Relaxed crystal structures

TaVRu2 (Fm-3m), relaxed in PBE:
{"group": "Fm-3m", "cell": {"a": 6.205}, "sites": [["Ta", "4a", 0, 0, 0], ["V", "4b", 0.5, 0.5, 0.5], ["Ru", "8c", 0.25, 0.25, 0.25]]}

TaVRu2 (P4/mmm), relaxed in PBE:
{"group": "P4/mmm", "cell": {"a": 2.958, "c": 6.758}, "sites": [["Ta", "1a", 0, 0, 0], ["V", "1b", 0, 0, 0.5], ["Ru", "2h", 0.5, 0.5, 0.281]]}

TaVRu2 (P4/mmm), relaxed in PBE:
{"group": "P4/mmm", "cell": {"a": 4.331, "c": 3.182}, "sites": [["Ta", "1a", 0, 0, 0], ["V", "1c", 0.5, 0.5, 0], ["Ru", "2e", 0, 0.5, 0.5]]}

Ta2VRu3 (Cmmm), relaxed in PBE:
{"group": "Cmmm", "cell": {"a": 12.849, "b": 4.274, "c": 3.343}, "sites": [["V", "2a", 0, 0, 0], ["Ta", "4g", 0.3392, 0, 0], ["Ru", "2c", 0.5, 0, 0.5], ["Ru", "4h", 0.1659, 0, 0.5]]}

Ta2VRu3 (P2/m), relaxed in PBE:
{"group": "P2/m", "cell": {"a": 4.49, "b": 3.068, "c": 6.863, "beta": 103.36}, "sites": [["V", "1a", 0, 0, 0], ["Ta", "2m", 0.6885, 0, 0.3214], ["Ru", "1e", 0.5, 0.5, 0], ["Ru", "2n", 0.195, 0.5, 0.3398]]}

TaRu (P2/m), relaxed in PBE:
{"group": "P2/m", "cell": {"a": 4.592, "b": 3.058, "c": 7.008, "beta": 102.76}, "sites": [["Ta", "1a", 0, 0, 0], ["Ta", "2m", 0.6863, 0, 0.3267], ["Ru", "1e", 0.5, 0.5, 0], ["Ru", "2n", 0.1998, 0.5, 0.3462]]}

Ta3V2Ru5 (P2/m), relaxed in PBE:
{"group": "P2/m", "cell": {"a": 4.457, "b": 3.045, "c": 11.249, "beta": 96.34}, "sites": [["Ta", "1a", 0, 0, 0], ["V", "2m", 0.5689, 0, 0.2049], ["Ta", "2m", 0.2168, 0, 0.3901], ["Ru", "1e", 0.5, 0.5, 0], ["Ru", "2n", 0.058, 0.5, 0.1902], ["Ru", "2n", 0.7232, 0.5, 0.405]]}

Ta2VRu3 (C2/m), relaxed in PBE:
{"group": "C2/m", "cell": {"a": 8.922, "b": 6.177, "c": 6.871, "beta": 103.84}, "sites": [["V", "4g", 0, 0.2125, 0], ["Ta", "8j", 0.3419, 0.2569, 0.3202], ["Ru", "4i", 0.2749, 0, 0.0141], ["Ru", "4i", 0.1048, 0, 0.3459], ["Ru", "4i", 0.5871, 0, 0.3313]]}
